Relaxed structures from a DFT study of cyclo[C(CH2CH3)CH2CH2CH2CH] adsorbed on Si-terminated CoSi2(111)

They can include metastable forms and reference structures, such as a clean host or a free molecule. Learned potentials proposed many of the starting structures, and made any amorphous part.

A slab (C7Co36H12Si72), relaxed in rev-vdW-DF2 with the first 54 atoms held:
127
Lattice="11.3475 0 0 -5.6737 9.8272 0 0 0 27.5" pbc="T T F"
Si 0 2.184 6
Si 3.783 2.184 6
Si 7.565 2.184 6
Si -1.891 5.46 6
Si 1.891 5.46 6
Si 5.674 5.46 6
Si -3.782 8.735 6
Si 0 8.735 6
Si 3.783 8.735 6
Co 1.891 1.092 6.772
Co 5.674 1.092 6.772
Co 9.456 1.092 6.772
Co 0 4.368 6.772
Co 3.783 4.368 6.772
Co 7.565 4.368 6.772
Co -1.891 7.643 6.772
Co 1.891 7.643 6.772
Co 5.674 7.643 6.772
Si 0 0 7.544
Si 3.783 0 7.544
Si 7.565 0 7.544
Si -1.891 3.276 7.544
Si 1.891 3.276 7.544
Si 5.674 3.276 7.544
Si -3.783 6.552 7.544
Si 0 6.552 7.544
Si 3.783 6.552 7.544
Si 1.891 1.092 9.088
Si 5.674 1.092 9.088
Si 9.456 1.092 9.088
Si 0 4.368 9.088
Si 3.783 4.368 9.088
Si 7.565 4.368 9.088
Si -1.891 7.643 9.088
Si 1.891 7.643 9.088
Si 5.674 7.643 9.088
Co 0 0 9.861
Co 3.783 0 9.861
Co 7.565 0 9.861
Co -1.891 3.276 9.861
Co 1.891 3.276 9.861
Co 5.674 3.276 9.861
Co -3.783 6.552 9.861
Co 0 6.552 9.861
Co 3.783 6.552 9.861
Si 0 2.184 10.633
Si 3.783 2.184 10.633
Si 7.565 2.184 10.633
Si -1.891 5.46 10.633
Si 1.891 5.46 10.633
Si 5.674 5.46 10.633
Si -3.782 8.735 10.633
Si 0 8.735 10.633
Si 3.783 8.735 10.633
Si -1.855 3.255 12.193
Si 1.928 3.253 12.193
Si 5.71 3.254 12.193
Si -3.746 6.531 12.193
Si 0.034 6.531 12.193
Si 3.819 6.531 12.194
Si -5.638 9.807 12.193
Si -1.857 9.805 12.193
Si 1.926 9.808 12.193
Co 0.032 2.164 12.937
Co 3.816 2.162 12.939
Co 7.599 2.166 12.939
Co -1.859 5.441 12.938
Co 1.924 5.44 12.935
Co 5.708 5.439 12.938
Co -3.751 8.716 12.937
Co 0.032 8.717 12.938
Co 3.814 8.718 12.937
Si 1.919 1.075 13.713
Si 5.702 1.076 13.713
Si 9.484 1.077 13.715
Si 0.027 4.351 13.711
Si 3.81 4.35 13.707
Si 7.593 4.352 13.717
Si -1.864 7.629 13.713
Si 1.918 7.628 13.708
Si 5.702 7.628 13.711
Si 0.029 2.164 15.253
Si 3.815 2.161 15.261
Si 7.595 2.168 15.257
Si -1.865 5.446 15.254
Si 1.922 5.443 15.25
Si 5.704 5.442 15.256
Si -3.753 8.72 15.257
Si 0.028 8.723 15.259
Si 3.811 8.719 15.255
Co 1.922 1.074 16.017
Co 5.702 1.075 16.016
Co 9.485 1.078 16.019
Co 0.024 4.351 16.014
Co 3.81 4.352 16.006
Co 7.594 4.352 16.023
Co -1.864 7.637 16.016
Co 1.92 7.626 16.007
Co 5.699 7.626 16.011
Si -1.868 3.263 16.7
Si 1.911 3.266 16.671
Si 5.694 3.264 16.695
Si -3.759 6.541 16.687
Si 0.022 6.535 16.673
Si 3.804 6.537 16.694
Si -5.652 9.812 16.689
Si -1.87 9.818 16.744
Si 1.915 9.814 16.692
H 0.013 8.265 18.799
H 1.443 0.928 19.132
H 3.338 2.628 19.157
H -3.578 7.987 19.158
H -1.628 6.645 19.378
H 5.007 0.943 19.563
C 4.47 0 19.679
C -0.499 8.505 19.751
C -2.539 9.725 19.885
C 2.141 1.005 19.992
C -2.952 8.283 20.024
C 2.734 2.408 20.051
H 1.94 3.168 20.108
C -1.624 7.489 20.085
H 0.298 8.52 20.514
H 1.511 0.816 20.882
H 3.386 2.529 20.93
H -3.586 8.131 20.915
H -1.476 7.067 21.089

A slab (C7Co36H12Si72), relaxed in rev-vdW-DF2 with the first 54 atoms held:
127
Lattice="11.3475 0 0 -5.6737 9.8272 0 0 0 27.5" pbc="T T F"
Si 0 2.184 6
Si 3.783 2.184 6
Si 7.565 2.184 6
Si -1.891 5.46 6
Si 1.891 5.46 6
Si 5.674 5.46 6
Si -3.782 8.735 6
Si 0 8.735 6
Si 3.783 8.735 6
Co 1.891 1.092 6.772
Co 5.674 1.092 6.772
Co 9.456 1.092 6.772
Co 0 4.368 6.772
Co 3.783 4.368 6.772
Co 7.565 4.368 6.772
Co -1.891 7.643 6.772
Co 1.891 7.643 6.772
Co 5.674 7.643 6.772
Si 0 0 7.544
Si 3.783 0 7.544
Si 7.565 0 7.544
Si -1.891 3.276 7.544
Si 1.891 3.276 7.544
Si 5.674 3.276 7.544
Si -3.783 6.552 7.544
Si 0 6.552 7.544
Si 3.783 6.552 7.544
Si 1.891 1.092 9.088
Si 5.674 1.092 9.088
Si 9.456 1.092 9.088
Si 0 4.368 9.088
Si 3.783 4.368 9.088
Si 7.565 4.368 9.088
Si -1.891 7.643 9.088
Si 1.891 7.643 9.088
Si 5.674 7.643 9.088
Co 0 0 9.861
Co 3.783 0 9.861
Co 7.565 0 9.861
Co -1.891 3.276 9.861
Co 1.891 3.276 9.861
Co 5.674 3.276 9.861
Co -3.783 6.552 9.861
Co 0 6.552 9.861
Co 3.783 6.552 9.861
Si 0 2.184 10.633
Si 3.783 2.184 10.633
Si 7.565 2.184 10.633
Si -1.891 5.46 10.633
Si 1.891 5.46 10.633
Si 5.674 5.46 10.633
Si -3.782 8.735 10.633
Si 0 8.735 10.633
Si 3.783 8.735 10.633
Si -1.858 3.252 12.193
Si 1.927 3.253 12.193
Si 5.711 3.254 12.194
Si -3.747 6.53 12.193
Si 0.034 6.531 12.193
Si 3.819 6.531 12.194
Si -5.637 9.806 12.193
Si -1.855 9.807 12.192
Si 1.928 9.807 12.193
Co 0.031 2.163 12.935
Co 3.817 2.164 12.939
Co 7.596 2.163 12.941
Co -1.86 5.437 12.935
Co 1.923 5.44 12.935
Co 5.707 5.441 12.939
Co -3.75 8.716 12.938
Co 0.034 8.718 12.937
Co 3.816 8.717 12.938
Si 1.919 1.076 13.709
Si 5.699 1.074 13.722
Si 9.483 1.076 13.717
Si 0.026 4.35 13.709
Si 7.592 4.35 13.716
Si 3.811 4.35 13.71
Si -1.863 7.627 13.705
Si 1.919 7.628 13.708
Si 5.702 7.628 13.714
Si 0.027 2.163 15.252
Si 3.813 2.162 15.261
Si 7.588 2.162 15.259
Si -1.866 5.44 15.252
Si 1.924 5.442 15.251
Si 5.704 5.443 15.257
Si -3.75 8.721 15.259
Si 0.028 8.721 15.257
Si 3.814 8.72 15.256
Co 1.92 1.076 16.007
Co 5.692 1.067 16.032
Co 9.481 1.077 16.022
Co 0.025 4.348 16.01
Co 7.593 4.348 16.021
Co 3.812 4.352 16.01
Co -1.861 7.629 16.001
Co 1.924 7.627 16.008
Co 5.702 7.628 16.018
Si -1.868 3.263 16.7
Si 1.911 3.265 16.678
Si 5.697 3.261 16.69
Si -3.759 6.539 16.686
Si 0.025 6.534 16.663
Si 3.805 6.536 16.697
Si -5.651 9.815 16.692
Si 1.912 9.813 16.699
Si -1.884 9.805 16.75
H 3.895 2.462 18.854
H 0.101 8.279 18.903
H 1.737 1.522 19.192
H -1.971 6.837 19.225
H 5.836 1.273 19.547
H -3.335 8.78 19.502
C -2.67 9.631 19.668
C -0.484 8.307 19.848
C -1.328 9.538 19.841
C 2.497 1.196 19.923
C 3.782 2.05 19.872
H -0.548 6.139 20.019
C -1.24 6.994 20.032
C 4.935 1.065 20.151
H 3.764 2.905 20.562
H 0.282 8.42 20.637
H 2.01 1.236 20.916
H -1.783 6.984 20.99
H 5.257 1.085 21.21

A slab (C7Co36H12Si72), relaxed in rev-vdW-DF2 with the first 54 atoms held:
127
Lattice="11.3475 0 0 -5.6737 9.8272 0 0 0 27.5" pbc="T T F"
Si 0 2.184 6
Si 3.783 2.184 6
Si 7.565 2.184 6
Si -1.891 5.46 6
Si 1.891 5.46 6
Si 5.674 5.46 6
Si -3.782 8.735 6
Si 0 8.735 6
Si 3.783 8.735 6
Co 1.891 1.092 6.772
Co 5.674 1.092 6.772
Co 9.456 1.092 6.772
Co 0 4.368 6.772
Co 3.783 4.368 6.772
Co 7.565 4.368 6.772
Co -1.891 7.643 6.772
Co 1.891 7.643 6.772
Co 5.674 7.643 6.772
Si 0 0 7.544
Si 3.783 0 7.544
Si 7.565 0 7.544
Si -1.891 3.276 7.544
Si 1.891 3.276 7.544
Si 5.674 3.276 7.544
Si -3.783 6.552 7.544
Si 0 6.552 7.544
Si 3.783 6.552 7.544
Si 1.891 1.092 9.088
Si 5.674 1.092 9.088
Si 9.456 1.092 9.088
Si 0 4.368 9.088
Si 3.783 4.368 9.088
Si 7.565 4.368 9.088
Si -1.891 7.643 9.088
Si 1.891 7.643 9.088
Si 5.674 7.643 9.088
Co 0 0 9.861
Co 3.783 0 9.861
Co 7.565 0 9.861
Co -1.891 3.276 9.861
Co 1.891 3.276 9.861
Co 5.674 3.276 9.861
Co -3.783 6.552 9.861
Co 0 6.552 9.861
Co 3.783 6.552 9.861
Si 0 2.184 10.633
Si 3.783 2.184 10.633
Si 7.565 2.184 10.633
Si -1.891 5.46 10.633
Si 1.891 5.46 10.633
Si 5.674 5.46 10.633
Si -3.782 8.735 10.633
Si 0 8.735 10.633
Si 3.783 8.735 10.633
Si -1.864 3.261 12.179
Si 1.917 3.259 12.188
Si 5.712 3.261 12.196
Si -3.754 6.529 12.19
Si 0.022 6.528 12.192
Si 3.82 6.531 12.191
Si -5.647 9.81 12.19
Si -1.86 9.809 12.188
Si 1.931 9.822 12.197
Co 0.024 2.167 12.94
Co 3.808 2.168 12.933
Co 1.923 5.446 12.93
Co 5.706 5.442 12.945
Co -3.758 8.717 12.933
Co 0.036 8.722 12.93
Co 3.816 8.714 12.935
Co 7.6 2.181 12.966
Co -1.876 5.44 12.958
Si 1.911 1.079 13.699
Si 5.701 1.082 13.698
Si 9.482 1.079 13.708
Si 0.021 4.353 13.685
Si 3.807 4.354 13.702
Si -1.867 7.632 13.688
Si 1.919 7.632 13.704
Si 5.701 7.629 13.723
Si 7.583 4.357 13.763
Si 3.793 2.165 15.239
Si 1.915 5.448 15.241
Si 0.027 8.72 15.244
Si 3.822 8.716 15.248
Si -3.764 8.752 15.235
Si 0.028 2.163 15.26
Si 7.608 2.221 15.299
Si -1.884 5.426 15.275
Si 5.687 5.46 15.251
Co 1.913 1.085 16.008
Co 5.702 1.073 15.992
Co 9.482 1.077 16.003
Co 0.018 4.353 15.968
Co 3.801 4.368 16.007
Co -1.879 7.64 15.977
Co 1.921 7.63 16.008
Co 5.715 7.624 16.043
Co 7.543 4.399 16.133
Si 5.632 3.233 16.616
Si 0.018 6.548 16.636
Si 1.907 3.279 16.67
Si -3.745 6.566 16.684
Si 3.796 6.553 16.697
Si -5.66 9.817 16.693
Si -1.868 9.818 16.675
Si 1.914 9.806 16.658
Si -1.842 3.234 16.783
C 7.929 5.04 18.233
H 7.331 2.237 18.456
C 8.861 3.802 18.538
H -2.773 5.915 18.475
H 5.772 4.995 18.715
H 0.046 2.609 18.947
H -0.762 5.021 19.006
C 7.9 2.807 19.21
C 6.745 4.981 19.231
C -1.335 4.209 19.485
H 8.438 2.064 19.816
C -0.382 3.075 19.85
H 6.75 5.866 19.887
C 6.939 3.676 20.04
H 5.985 3.161 20.231
H -0.876 2.283 20.429
H -1.777 4.643 20.404
H 0.457 3.455 20.452
H 7.386 3.902 21.02

A slab (C7Co36H12Si72), relaxed in rev-vdW-DF2 with the first 54 atoms held:
127
Lattice="11.3475 0 0 -5.6737 9.8272 0 0 0 27.5" pbc="T T F"
Si 0 2.184 6
Si 3.783 2.184 6
Si 7.565 2.184 6
Si -1.891 5.46 6
Si 1.891 5.46 6
Si 5.674 5.46 6
Si -3.782 8.735 6
Si 0 8.735 6
Si 3.783 8.735 6
Co 1.891 1.092 6.772
Co 5.674 1.092 6.772
Co 9.456 1.092 6.772
Co 0 4.368 6.772
Co 3.783 4.368 6.772
Co 7.565 4.368 6.772
Co -1.891 7.643 6.772
Co 1.891 7.643 6.772
Co 5.674 7.643 6.772
Si 0 0 7.544
Si 3.783 0 7.544
Si 7.565 0 7.544
Si -1.891 3.276 7.544
Si 1.891 3.276 7.544
Si 5.674 3.276 7.544
Si -3.783 6.552 7.544
Si 0 6.552 7.544
Si 3.783 6.552 7.544
Si 1.891 1.092 9.088
Si 5.674 1.092 9.088
Si 9.456 1.092 9.088
Si 0 4.368 9.088
Si 3.783 4.368 9.088
Si 7.565 4.368 9.088
Si -1.891 7.643 9.088
Si 1.891 7.643 9.088
Si 5.674 7.643 9.088
Co 0 0 9.861
Co 3.783 0 9.861
Co 7.565 0 9.861
Co -1.891 3.276 9.861
Co 1.891 3.276 9.861
Co 5.674 3.276 9.861
Co -3.783 6.552 9.861
Co 0 6.552 9.861
Co 3.783 6.552 9.861
Si 0 2.184 10.633
Si 3.783 2.184 10.633
Si 7.565 2.184 10.633
Si -1.891 5.46 10.633
Si 1.891 5.46 10.633
Si 5.674 5.46 10.633
Si -3.782 8.735 10.633
Si 0 8.735 10.633
Si 3.783 8.735 10.633
Si -1.858 3.256 12.193
Si 1.927 3.256 12.194
Si 5.71 3.256 12.193
Si -3.748 6.53 12.193
Si 0.034 6.533 12.193
Si 3.818 6.532 12.193
Si -5.638 9.805 12.193
Si -1.855 9.806 12.193
Si 1.927 9.808 12.193
Co 0.032 2.165 12.935
Co 3.816 2.165 12.938
Co 7.596 2.166 12.938
Co -1.86 5.442 12.939
Co 1.923 5.443 12.938
Co 5.705 5.441 12.937
Co -3.75 8.714 12.939
Co 0.033 8.718 12.939
Co 3.814 8.717 12.937
Si 1.919 1.075 13.707
Si 5.701 1.077 13.716
Si 9.482 1.076 13.712
Si 0.026 4.353 13.708
Si 3.81 4.353 13.711
Si 7.591 4.354 13.714
Si -1.864 7.628 13.713
Si 1.918 7.629 13.715
Si 5.701 7.627 13.713
Si 0.03 2.169 15.251
Si 3.812 2.167 15.256
Si 7.591 2.172 15.254
Si -1.865 5.448 15.26
Si 1.919 5.445 15.255
Si 5.702 5.446 15.257
Si -3.751 8.714 15.261
Si 0.029 8.721 15.257
Si 3.81 8.717 15.253
Co 1.918 1.077 16.006
Co 5.702 1.078 16.022
Co 9.479 1.077 16.015
Co 0.028 4.352 16.008
Co 3.807 4.352 16.012
Co 7.591 4.363 16.018
Co -1.864 7.628 16.016
Co 1.919 7.63 16.02
Co 5.704 7.627 16.017
Si -1.871 3.261 16.675
Si 1.912 3.263 16.694
Si 5.696 3.267 16.688
Si -3.763 6.545 16.744
Si 0.023 6.54 16.693
Si 3.803 6.538 16.69
Si -5.655 9.819 16.672
Si -1.871 9.816 16.694
Si 1.914 9.816 16.7
H -1.932 4.965 18.809
H 5.235 7.553 19.14
H 5.832 4.773 19.151
H -4.181 9.21 19.158
H 7.746 3.377 19.404
H -2.545 7.486 19.579
C -3.106 6.556 19.693
C -2.434 5.217 19.764
C 6.903 6.486 19.892
C 6.454 5.054 20.025
C 5.935 7.616 19.999
C 7.763 4.229 20.101
C -4.787 9.006 20.054
H -5.563 9.783 20.111
H -1.634 5.211 20.524
H 5.808 4.915 20.908
H 5.303 7.444 20.89
H -4.131 9.113 20.931
H 7.897 3.817 21.111

A slab (C7Co36H12Si72), relaxed in rev-vdW-DF2 with the first 54 atoms held:
127
Lattice="11.3475 0 0 -5.6737 9.8272 0 0 0 27.5" pbc="T T F"
Si 0 2.184 6
Si 3.783 2.184 6
Si 7.565 2.184 6
Si -1.891 5.46 6
Si 1.891 5.46 6
Si 5.674 5.46 6
Si -3.782 8.735 6
Si 0 8.735 6
Si 3.783 8.735 6
Co 1.891 1.092 6.772
Co 5.674 1.092 6.772
Co 9.456 1.092 6.772
Co 0 4.368 6.772
Co 3.783 4.368 6.772
Co 7.565 4.368 6.772
Co -1.891 7.643 6.772
Co 1.891 7.643 6.772
Co 5.674 7.643 6.772
Si 0 0 7.544
Si 3.783 0 7.544
Si 7.565 0 7.544
Si -1.891 3.276 7.544
Si 1.891 3.276 7.544
Si 5.674 3.276 7.544
Si -3.783 6.552 7.544
Si 0 6.552 7.544
Si 3.783 6.552 7.544
Si 1.891 1.092 9.088
Si 5.674 1.092 9.088
Si 9.456 1.092 9.088
Si 0 4.368 9.088
Si 3.783 4.368 9.088
Si 7.565 4.368 9.088
Si -1.891 7.643 9.088
Si 1.891 7.643 9.088
Si 5.674 7.643 9.088
Co 0 0 9.861
Co 3.783 0 9.861
Co 7.565 0 9.861
Co -1.891 3.276 9.861
Co 1.891 3.276 9.861
Co 5.674 3.276 9.861
Co -3.783 6.552 9.861
Co 0 6.552 9.861
Co 3.783 6.552 9.861
Si 0 2.184 10.633
Si 3.783 2.184 10.633
Si 7.565 2.184 10.633
Si -1.891 5.46 10.633
Si 1.891 5.46 10.633
Si 5.674 5.46 10.633
Si -3.782 8.735 10.633
Si 0 8.735 10.633
Si 3.783 8.735 10.633
Si -1.857 3.256 12.193
Si 1.928 3.256 12.194
Si 5.71 3.256 12.193
Si -3.748 6.53 12.193
Si 0.035 6.533 12.193
Si 3.818 6.531 12.193
Si -5.637 9.805 12.193
Si -1.855 9.806 12.193
Si 1.927 9.808 12.193
Co 0.032 2.165 12.935
Co 3.817 2.164 12.938
Co 7.597 2.166 12.938
Co -1.86 5.442 12.938
Co 1.923 5.443 12.937
Co 5.705 5.44 12.937
Co -3.749 8.714 12.939
Co 0.034 8.719 12.939
Co 3.815 8.717 12.936
Si 1.919 1.075 13.708
Si 5.702 1.077 13.717
Si 9.483 1.076 13.711
Si 0.027 4.353 13.708
Si 3.81 4.352 13.711
Si 7.592 4.354 13.715
Si -1.863 7.628 13.713
Si 1.919 7.629 13.714
Si 5.702 7.627 13.712
Si 0.03 2.168 15.251
Si 3.812 2.167 15.256
Si 7.591 2.172 15.255
Si -1.864 5.448 15.259
Si 1.92 5.444 15.255
Si 5.703 5.445 15.257
Si -3.751 8.714 15.261
Si 0.03 8.721 15.257
Si 3.81 8.717 15.253
Co 1.919 1.077 16.008
Co 5.703 1.078 16.023
Co 9.48 1.076 16.014
Co 0.028 4.351 16.008
Co 3.808 4.351 16.012
Co 7.593 4.363 16.019
Co -1.863 7.628 16.015
Co 1.919 7.63 16.019
Co 5.704 7.627 16.015
Si -1.87 3.26 16.676
Si 1.913 3.262 16.695
Si 5.697 3.267 16.688
Si -3.763 6.545 16.743
Si 0.024 6.54 16.691
Si 3.804 6.537 16.688
Si -5.654 9.818 16.672
Si -1.871 9.816 16.695
Si 1.915 9.815 16.7
H -1.849 5.071 18.778
H 5.19 7.404 19.136
H 5.96 4.654 19.166
H -4.335 9.18 19.188
H 7.955 3.38 19.432
H -2.604 7.557 19.552
C -2.345 5.3 19.741
C -3.103 6.594 19.675
C 6.917 6.438 19.893
C 6.564 4.981 20.037
C 5.878 7.503 20.003
C 7.925 4.246 20.11
C -4.937 8.929 20.076
H 5.585 9.654 20.131
H -1.53 5.351 20.483
H 5.931 4.803 20.923
H 5.249 7.283 20.886
H -4.297 9.07 20.96
H 8.097 3.865 21.127
